Relaxed structures: P21 Te2O5(100) on P42/mnm SnO2(100)

2 cells of Te2O5(100) on 5 of SnO2(100), with [010] along [010]; the film is strained by +1.5% and +1.4% in the plane and −1.1% along its normal. The learned potential PET-MAD placed the film on the substrate, for up to three pairs of terminations. DFT then relaxed up to 6 Å on each side of the interface, with the rest of the substrate held and the rest of the film rigid, and the same atoms of each slab alone.

The interface (160 O, 40 Sn and 32 Te atoms), relaxed in r2SCAN+rVV10:
232
Lattice="0 4.7519 0 -16.0241 0 0 0 0 53.76" pbc="T T F"
O -12.82 1.725 6.978
O -9.615 1.725 6.978
O -6.41 1.725 6.978
O -3.206 1.725 6.978
O -0.001 1.725 6.978
Sn -14.423 2.321 8.012
Sn -11.218 2.321 8.012
Sn -8.013 2.321 8.012
Sn -4.808 2.321 8.012
Sn -1.603 2.321 8.012
O -12.819 3.425 8.871
O -9.614 3.425 8.871
O -6.41 3.425 8.871
O -3.205 3.425 8.871
O 0 3.425 8.871
O -14.423 0.973 9.529
O -11.218 0.973 9.529
O -8.013 0.973 9.529
O -4.809 0.973 9.529
O -1.604 0.973 9.529
Sn -12.821 0.005 10.414
Sn -9.616 0.005 10.414
Sn -6.411 0.005 10.414
Sn -3.206 0.005 10.414
Sn -0.001 0.005 10.414
O -14.423 3.822 11.321
O -11.218 3.822 11.321
O -8.013 3.822 11.321
O -4.809 3.822 11.321
O -1.604 3.822 11.321
O -12.819 1.451 11.873
O -9.614 1.451 11.873
O -6.41 1.451 11.873
O -3.205 1.451 11.873
O 0 1.451 11.873
Sn -14.422 2.376 12.786
Sn -11.217 2.376 12.786
Sn -8.012 2.376 12.786
Sn -4.807 2.376 12.786
Sn -1.602 2.376 12.786
O -12.819 3.3 13.709
O -9.614 3.3 13.709
O -6.41 3.3 13.709
O -3.205 3.3 13.709
O 0 3.3 13.709
O -14.422 0.923 14.238
O -11.217 0.923 14.238
O -8.012 0.923 14.238
O -4.807 0.923 14.238
O -1.602 0.923 14.238
Sn -12.819 0 15.162
Sn -9.614 0 15.162
Sn -6.41 0 15.162
Sn -3.205 0 15.162
Sn 0 0 15.162
O -14.422 3.828 16.085
O -11.217 3.828 16.085
O -8.012 3.828 16.085
O -4.807 3.828 16.085
O -1.602 3.828 16.085
O -12.819 1.452 16.614
O -9.614 1.452 16.614
O -6.41 1.452 16.614
O -3.205 1.452 16.614
O 0 1.452 16.614
Sn -14.422 2.376 17.538
Sn -11.217 2.376 17.538
Sn -8.012 2.376 17.538
Sn -4.807 2.376 17.538
Sn -1.602 2.376 17.538
O -12.819 3.3 18.461
O -9.614 3.3 18.461
O -6.41 3.3 18.461
O -3.205 3.3 18.461
O 0 3.3 18.461
O -14.422 0.923 18.99
O -11.217 0.923 18.99
O -8.012 0.923 18.99
O -4.807 0.923 18.99
O -1.602 0.923 18.99
Sn -12.819 0 19.914
Sn -9.614 0 19.914
Sn -6.41 0 19.914
Sn -3.205 0 19.914
Sn 0 0 19.914
O -4.816 3.846 20.819
O -1.596 3.836 20.82
O -14.415 3.829 20.86
O -11.216 3.847 20.865
O -8.016 3.836 20.853
O -15.983 1.458 21.34
O -6.446 1.472 21.338
O -3.216 1.463 21.293
O -12.805 1.469 21.386
O -9.619 1.47 21.395
Sn -1.587 2.345 22.199
Sn -4.836 2.373 22.206
Sn -14.4 2.355 22.335
Sn -11.216 2.407 22.338
Sn -8.021 2.387 22.33
O -3.209 3.251 23.08
O -0.022 3.249 23.209
O -6.388 3.296 23.228
O -12.831 3.289 23.319
O -9.602 3.311 23.3
O -1.629 0.899 23.597
O -4.788 0.965 23.645
O -7.974 0.861 23.743
O -14.435 0.824 23.767
O -11.224 0.996 23.805
Sn -3.217 4.69 24.436
Sn -6.33 0.031 24.681
Sn -9.614 0.053 24.744
Sn -0.119 4.661 24.664
Sn -12.825 0.048 24.765
O -1.797 4.037 25.634
O -4.701 4.076 25.625
O -14.554 3.692 25.687
O -7.883 3.756 25.664
O -11.218 4.082 25.75
O -0.078 1.468 25.89
O -6.279 1.496 26.143
O -9.154 1.413 26.183
O -13.237 1.329 26.425
Te -14.809 2.227 26.949
Te -7.716 2.321 26.956
O -0.388 3.134 27.722
O -2.612 1.472 27.897
Te -3.475 4.561 27.868
O -6.377 3.418 28.011
O -9.029 3.219 28.057
O -13.846 3.258 28.274
Te -11.414 4.408 28.315
O -15.339 0.941 28.442
O -10.521 1.271 28.486
O -7.646 1.12 28.611
O -4.874 0.597 28.985
O -12.808 0.633 29.248
Te -1.21 2.375 29.246
O -2.479 3.833 29.388
Te -6.498 4.516 29.605
Te -14.425 4.515 29.696
Te -9.313 2.288 29.76
O -10.701 3.641 29.971
O -0.003 3.71 30.222
O -8.063 3.794 30.337
O -5.329 3.374 30.697
O -13.315 3.415 30.822
O -14.738 1.067 31.078
O -6.676 1.05 31.054
O -11.98 1.221 31.77
O -3.968 1.221 31.77
Te -13.56 2.134 32.19
Te -5.548 2.134 32.19
O -15.186 3.134 32.682
O -7.174 3.134 32.682
Te -10.414 0.281 32.804
Te -2.402 0.281 32.804
O -9.571 1.953 32.916
O -1.559 1.953 32.916
O -12.566 3.342 33.361
O -4.554 3.342 33.361
O -14.087 1.024 33.7
O -6.075 1.024 33.7
O -9.13 4.308 34.222
O -1.118 4.308 34.222
O -11.489 0.718 34.333
O -3.477 0.718 34.333
Te -8.133 2.684 34.259
Te -0.121 2.684 34.259
Te -13.061 4.524 34.846
Te -5.049 4.524 34.846
O -14.695 3.739 35.289
O -6.683 3.739 35.289
O -11.89 3.382 35.897
O -3.878 3.382 35.897
O -13.342 1.07 36.237
O -5.33 1.07 36.237
O -10.555 1.221 36.898
O -2.543 1.221 36.898
Te -12.135 2.134 37.318
Te -4.123 2.134 37.318
O -13.761 3.134 37.81
O -5.748 3.134 37.81
Te -8.989 0.281 37.931
Te -0.977 0.281 37.931
O -8.146 1.953 38.043
O -0.134 1.953 38.043
O -11.141 3.342 38.488
O -3.129 3.342 38.488
O -12.662 1.024 38.827
O -4.65 1.024 38.827
O -15.717 4.308 39.35
O -7.705 4.308 39.35
Te -14.72 2.684 39.387
Te -6.708 2.684 39.387
O -10.063 0.718 39.46
O -2.051 0.718 39.46
Te -11.636 4.524 39.974
Te -3.624 4.524 39.974
O -13.27 3.739 40.416
O -5.258 3.739 40.416
O -10.473 3.422 41.07
O -2.461 3.422 41.07
O -11.906 1.026 41.422
O -3.894 1.026 41.422
O -9.147 1.299 41.971
O -1.135 1.299 41.971
Te -10.728 2.142 42.481
Te -2.716 2.142 42.481
Te -15.549 0.444 42.977
Te -7.537 0.444 42.977
O -12.296 3.122 42.969
O -4.284 3.122 42.969
O -14.72 2.129 43.053
O -6.708 2.129 43.053
O -9.646 3.316 43.668
O -1.634 3.316 43.668
O -11.182 1.054 44.099
O -3.17 1.054 44.099
O -14.134 4.531 44.341
O -6.122 4.531 44.341
O -8.546 0.749 44.571
O -0.533 0.749 44.571
Te -13.367 2.831 44.552
Te -5.355 2.831 44.552
Te -10.165 4.488 45.102
Te -2.153 4.488 45.102
O -11.838 3.653 45.557
O -3.826 3.653 45.557
O -9.52 4.348 46.758
O -1.508 4.348 46.758

The strained slab of P21 Te2O5(100) alone (80 O and 32 Te atoms), relaxed in r2SCAN+rVV10:
112
Lattice="0 4.7519 0 -16.0241 0 0 0 0 34.56" pbc="T T F"
O -15.293 2.471 6.589
O -7.265 2.506 6.593
O -13.316 1.182 7.892
O -5.309 1.177 7.89
Te -14.905 2.147 8.287
Te -6.893 2.15 8.287
O -8.585 3.018 8.801
O -0.571 3.022 8.799
Te -11.793 0.349 8.884
Te -3.783 0.348 8.88
O -10.99 2.031 9.073
O -2.977 2.03 9.065
O -13.92 3.393 9.368
O -5.906 3.388 9.373
O -15.46 0.911 9.683
O -7.448 0.909 9.681
O -10.423 4.38 10.346
O -2.411 4.38 10.34
Te -9.57 2.715 10.399
Te -1.559 2.715 10.394
O -12.829 0.696 10.469
O -4.816 0.697 10.467
Te -14.423 4.515 10.929
Te -6.409 4.515 10.929
O -15.999 3.655 11.381
O -7.985 3.655 11.382
O -13.275 3.377 11.997
O -5.262 3.378 11.998
O -14.711 1.036 12.333
O -6.699 1.037 12.332
O -11.96 1.221 13.011
O -3.948 1.221 13.011
Te -13.54 2.135 13.431
Te -5.528 2.135 13.431
O -15.166 3.135 13.923
O -7.154 3.135 13.923
Te -10.394 0.281 14.045
Te -2.382 0.281 14.045
O -9.551 1.953 14.157
O -1.539 1.953 14.157
O -12.546 3.343 14.601
O -4.534 3.343 14.601
O -14.067 1.024 14.941
O -6.055 1.024 14.941
Te -8.113 2.685 15.5
Te -0.101 2.685 15.5
O -9.11 4.308 15.463
O -1.098 4.308 15.463
O -11.468 0.719 15.574
O -3.456 0.719 15.574
Te -13.041 4.524 16.087
Te -5.029 4.524 16.087
O -14.675 3.74 16.53
O -6.663 3.74 16.53
O -11.87 3.383 17.137
O -3.858 3.383 17.137
O -13.322 1.07 17.478
O -5.31 1.07 17.478
O -10.535 1.221 18.138
O -2.523 1.221 18.138
Te -12.115 2.135 18.559
Te -4.103 2.135 18.559
O -13.74 3.135 19.051
O -5.728 3.135 19.051
Te -8.969 0.281 19.172
Te -0.957 0.281 19.172
O -8.126 1.953 19.284
O -0.114 1.953 19.284
O -11.121 3.343 19.729
O -3.109 3.343 19.729
O -12.642 1.024 20.068
O -4.63 1.024 20.068
Te -14.7 2.685 20.627
Te -6.688 2.685 20.627
O -15.697 4.308 20.59
O -7.684 4.308 20.59
O -10.043 0.719 20.701
O -2.031 0.719 20.701
Te -11.616 4.524 21.215
Te -3.603 4.524 21.215
O -13.25 3.74 21.657
O -5.238 3.74 21.657
O -10.453 3.422 22.311
O -2.441 3.422 22.311
O -11.886 1.026 22.663
O -3.873 1.026 22.663
O -9.127 1.3 23.212
O -1.115 1.3 23.212
Te -10.708 2.143 23.722
Te -2.696 2.143 23.722
Te -15.529 0.444 24.218
Te -7.517 0.444 24.218
O -12.276 3.123 24.21
O -4.264 3.123 24.21
O -14.7 2.129 24.294
O -6.688 2.129 24.294
O -9.626 3.316 24.909
O -1.614 3.316 24.909
O -11.162 1.054 25.34
O -3.15 1.054 25.34
O -14.114 4.531 25.581
O -6.102 4.531 25.581
O -8.525 0.749 25.812
O -0.513 0.749 25.812
Te -13.347 2.832 25.793
Te -5.335 2.832 25.793
Te -10.145 4.489 26.343
Te -2.132 4.489 26.343
O -11.818 3.654 26.798
O -3.806 3.654 26.798
O -9.5 4.348 27.999
O -1.488 4.348 27.999

The interface (160 O, 40 Sn and 32 Te atoms), relaxed in r2SCAN+rVV10:
232
Lattice="0 4.7519 0 -16.0241 0 0 0 0 53.76" pbc="T T F"
O -12.82 1.725 6.914
O -9.615 1.725 6.914
O -6.41 1.725 6.914
O -3.206 1.725 6.914
O -0.001 1.725 6.914
Sn -14.423 2.321 7.949
Sn -11.218 2.321 7.949
Sn -8.013 2.321 7.949
Sn -4.808 2.321 7.949
Sn -1.603 2.321 7.949
O -12.819 3.425 8.808
O -9.614 3.425 8.808
O -6.41 3.425 8.808
O -3.205 3.425 8.808
O 0 3.425 8.808
O -14.423 0.973 9.466
O -11.218 0.973 9.466
O -8.013 0.973 9.466
O -4.809 0.973 9.466
O -1.604 0.973 9.466
Sn -12.821 0.005 10.35
Sn -9.616 0.005 10.35
Sn -6.411 0.005 10.35
Sn -3.206 0.005 10.35
Sn -0.001 0.005 10.35
O -14.423 3.822 11.258
O -11.218 3.822 11.258
O -8.013 3.822 11.258
O -4.809 3.822 11.258
O -1.604 3.822 11.258
O -12.819 1.451 11.81
O -9.614 1.451 11.81
O -6.41 1.451 11.81
O -3.205 1.451 11.81
O 0 1.451 11.81
Sn -14.422 2.376 12.722
Sn -11.217 2.376 12.722
Sn -8.012 2.376 12.722
Sn -4.807 2.376 12.722
Sn -1.602 2.376 12.722
O -12.819 3.3 13.646
O -9.614 3.3 13.646
O -6.41 3.3 13.646
O -3.205 3.3 13.646
O 0 3.3 13.646
O -14.422 0.923 14.175
O -11.217 0.923 14.175
O -8.012 0.923 14.175
O -4.807 0.923 14.175
O -1.602 0.923 14.175
Sn -12.819 0 15.098
Sn -9.614 0 15.098
Sn -6.41 0 15.098
Sn -3.205 0 15.098
Sn 0 0 15.098
O -14.422 3.828 16.022
O -11.217 3.828 16.022
O -8.012 3.828 16.022
O -4.807 3.828 16.022
O -1.602 3.828 16.022
O -12.819 1.452 16.551
O -9.614 1.452 16.551
O -6.41 1.452 16.551
O -3.205 1.452 16.551
O 0 1.452 16.551
Sn -14.422 2.376 17.474
Sn -11.217 2.376 17.474
Sn -8.012 2.376 17.474
Sn -4.807 2.376 17.474
Sn -1.602 2.376 17.474
O -12.819 3.3 18.398
O -9.614 3.3 18.398
O -6.41 3.3 18.398
O -3.205 3.3 18.398
O 0 3.3 18.398
O -14.422 0.923 18.927
O -11.217 0.923 18.927
O -8.012 0.923 18.927
O -4.807 0.923 18.927
O -1.602 0.923 18.927
Sn -12.819 0 19.85
Sn -9.614 0 19.85
Sn -6.41 0 19.85
Sn -3.205 0 19.85
Sn 0 0 19.85
O -14.432 3.841 20.749
O -11.21 3.834 20.753
O -8.007 3.828 20.795
O -4.808 3.847 20.8
O -1.61 3.832 20.787
O -12.836 1.456 21.236
O -9.578 1.454 21.282
O -6.4 1.465 21.329
O -3.213 1.467 21.339
O -0.038 1.467 21.282
Sn -11.208 2.347 22.137
Sn -14.454 2.376 22.145
Sn -7.998 2.358 22.272
Sn -4.811 2.41 22.277
Sn -1.616 2.39 22.271
O -12.827 3.263 23.007
O -9.644 3.257 23.147
O -16.009 3.311 23.153
O -6.432 3.295 23.249
O -3.199 3.321 23.231
O -11.253 0.91 23.541
O -14.411 0.987 23.602
O -8.035 0.837 23.717
O -1.574 0.878 23.7
O -4.822 1.012 23.755
Sn -12.844 4.69 24.375
Sn -15.957 0.037 24.623
Sn -9.748 4.668 24.608
Sn -6.428 0.051 24.694
Sn -3.213 0.052 24.688
O -14.335 4.057 25.547
O -8.153 3.689 25.619
O -1.484 3.733 25.578
O -11.424 4.041 25.57
O -4.828 4.073 25.67
O -9.709 1.471 25.842
O -15.91 1.479 26.12
O -2.761 1.383 26.16
O -6.853 1.321 26.403
Te -8.431 2.248 26.906
Te -1.327 2.329 26.911
O -10.04 3.173 27.654
O -12.306 1.55 27.808
Te -13.178 4.641 27.805
O -2.63 3.303 27.956
O -16.023 3.455 27.971
O -7.486 3.313 28.226
Te -5.124 4.621 28.198
O -9.001 0.986 28.403
O -4.311 1.528 28.37
O -1.312 1.16 28.567
O -14.556 0.667 28.946
O -6.509 0.73 29.227
Te -10.903 2.428 29.161
O -12.145 3.913 29.295
Te -0.156 4.572 29.557
Te -3.03 2.447 29.656
Te -8.096 4.556 29.659
O -4.329 3.883 29.835
O -9.695 3.743 30.169
O -1.718 3.849 30.29
O -15.015 3.427 30.654
O -6.97 3.461 30.774
O -8.409 1.104 31.046
O -0.339 1.104 31.006
O -13.659 1.272 31.724
O -5.646 1.272 31.724
Te -15.239 2.186 32.145
Te -7.227 2.186 32.145
O -8.852 3.186 32.637
O -0.84 3.186 32.637
Te -12.092 0.332 32.758
Te -4.08 0.332 32.758
O -11.25 2.004 32.87
O -3.238 2.004 32.87
O -14.245 3.394 33.315
O -6.233 3.394 33.315
O -15.765 1.075 33.654
O -7.753 1.075 33.654
Te -9.812 2.736 34.214
Te -1.8 2.736 34.214
O -10.808 4.359 34.177
O -2.796 4.359 34.177
O -13.167 0.77 34.287
O -5.155 0.77 34.287
Te -14.739 4.575 34.801
Te -6.727 4.575 34.801
O -8.362 3.791 35.243
O -0.35 3.791 35.243
O -13.569 3.434 35.851
O -5.557 3.434 35.851
O -15.02 1.121 36.191
O -7.008 1.121 36.191
O -12.233 1.272 36.852
O -4.221 1.272 36.852
Te -13.814 2.186 37.273
Te -5.801 2.186 37.273
O -15.439 3.186 37.764
O -7.427 3.186 37.764
Te -10.667 0.332 37.886
Te -2.655 0.332 37.886
O -9.825 2.004 37.998
O -1.812 2.004 37.998
O -12.819 3.394 38.443
O -4.807 3.394 38.443
O -14.34 1.075 38.782
O -6.328 1.075 38.782
Te -8.386 2.736 39.341
Te -0.374 2.736 39.341
O -9.383 4.359 39.304
O -1.371 4.359 39.304
O -11.742 0.77 39.415
O -3.73 0.77 39.415
Te -13.314 4.575 39.928
Te -5.302 4.575 39.928
O -14.949 3.791 40.371
O -6.937 3.791 40.371
O -12.157 3.503 41.068
O -4.144 3.503 41.068
O -13.603 1.105 41.341
O -5.591 1.105 41.341
O -10.867 1.343 41.984
O -2.855 1.343 41.984
Te -12.454 2.198 42.448
Te -4.442 2.198 42.448
O -14.046 3.152 42.922
O -6.034 3.152 42.922
Te -9.315 0.352 42.983
Te -1.303 0.352 42.983
O -8.396 1.994 43.008
O -0.384 1.994 43.008
O -11.41 3.327 43.724
O -3.398 3.327 43.724
O -12.989 1.05 43.993
O -4.977 1.05 43.993
O -15.948 4.393 44.355
O -7.936 4.393 44.355
Te -15.085 2.728 44.503
Te -7.073 2.728 44.503
O -10.299 0.72 44.582
O -2.287 0.72 44.582
Te -11.996 4.583 45.102
Te -3.984 4.583 45.102
O -13.58 3.588 45.523
O -5.568 3.588 45.523
O -11.63 0.222 46.802
O -3.618 0.222 46.802

The strained slab of P21 Te2O5(100) alone (80 O and 32 Te atoms), relaxed in r2SCAN+rVV10:
112
Lattice="0 4.7519 0 -16.0241 0 0 0 0 34.56" pbc="T T F"
O -8.918 2.604 6.54
O -0.906 2.604 6.54
O -15.005 1.229 7.84
O -6.993 1.23 7.839
Te -8.569 2.215 8.233
Te -0.557 2.215 8.232
O -10.268 3.075 8.74
O -2.256 3.074 8.74
Te -13.484 0.389 8.833
Te -5.473 0.389 8.833
O -12.665 2.065 9.01
O -4.654 2.065 9.01
O -15.599 3.446 9.329
O -7.588 3.447 9.33
O -9.133 0.97 9.623
O -1.121 0.969 9.622
Te -11.251 2.758 10.339
Te -3.239 2.757 10.338
O -12.118 4.416 10.292
O -4.107 4.415 10.291
O -14.515 0.755 10.421
O -6.503 0.755 10.421
Te -8.103 4.58 10.879
Te -0.09 4.58 10.878
O -9.678 3.716 11.324
O -1.666 3.716 11.322
O -14.979 3.445 11.96
O -6.967 3.446 11.96
O -8.407 1.105 12.278
O -0.394 1.104 12.278
O -13.677 1.286 12.969
O -5.665 1.286 12.969
Te -15.257 2.199 13.389
Te -7.245 2.199 13.389
O -8.87 3.199 13.881
O -0.858 3.199 13.881
Te -12.111 0.345 14.003
Te -4.099 0.345 14.003
O -11.268 2.018 14.114
O -3.256 2.018 14.114
O -14.263 3.407 14.559
O -6.251 3.407 14.559
O -15.784 1.089 14.898
O -7.771 1.089 14.898
O -10.826 4.372 15.421
O -2.814 4.372 15.421
O -13.185 0.783 15.531
O -5.173 0.783 15.531
Te -9.83 2.749 15.458
Te -1.818 2.749 15.458
Te -14.757 4.588 16.045
Te -6.745 4.588 16.045
O -8.38 3.804 16.487
O -0.368 3.804 16.487
O -13.587 3.447 17.095
O -5.575 3.447 17.095
O -15.039 1.135 17.435
O -7.027 1.135 17.435
O -12.252 1.286 18.096
O -4.239 1.286 18.096
Te -13.832 2.199 18.517
Te -5.82 2.199 18.517
O -15.457 3.199 19.008
O -7.445 3.199 19.008
Te -10.685 0.345 19.13
Te -2.673 0.345 19.13
O -9.843 2.018 19.242
O -1.831 2.018 19.242
O -12.838 3.407 19.687
O -4.826 3.407 19.687
O -14.358 1.089 20.026
O -6.346 1.089 20.026
O -9.401 4.372 20.548
O -1.389 4.372 20.548
Te -8.405 2.749 20.585
Te -0.392 2.749 20.585
O -11.76 0.783 20.659
O -3.748 0.783 20.659
Te -13.332 4.588 21.172
Te -5.32 4.588 21.172
O -14.967 3.804 21.615
O -6.955 3.804 21.615
O -12.175 3.517 22.312
O -4.163 3.517 22.312
O -13.621 1.119 22.585
O -5.609 1.119 22.585
O -10.885 1.356 23.228
O -2.873 1.356 23.228
Te -12.473 2.211 23.692
Te -4.461 2.211 23.692
Te -9.333 0.366 24.227
Te -1.321 0.366 24.227
O -14.064 3.166 24.167
O -6.052 3.166 24.167
O -8.415 2.007 24.252
O -0.403 2.007 24.252
O -11.428 3.341 24.968
O -3.416 3.341 24.968
O -13.007 1.063 25.237
O -4.995 1.063 25.237
O -15.966 4.406 25.599
O -7.954 4.406 25.599
Te -15.104 2.742 25.747
Te -7.092 2.742 25.747
O -10.318 0.734 25.826
O -2.305 0.734 25.826
Te -12.014 4.596 26.346
Te -4.002 4.596 26.346
O -13.598 3.602 26.767
O -5.586 3.602 26.767
O -11.648 0.236 28.046
O -3.636 0.236 28.046
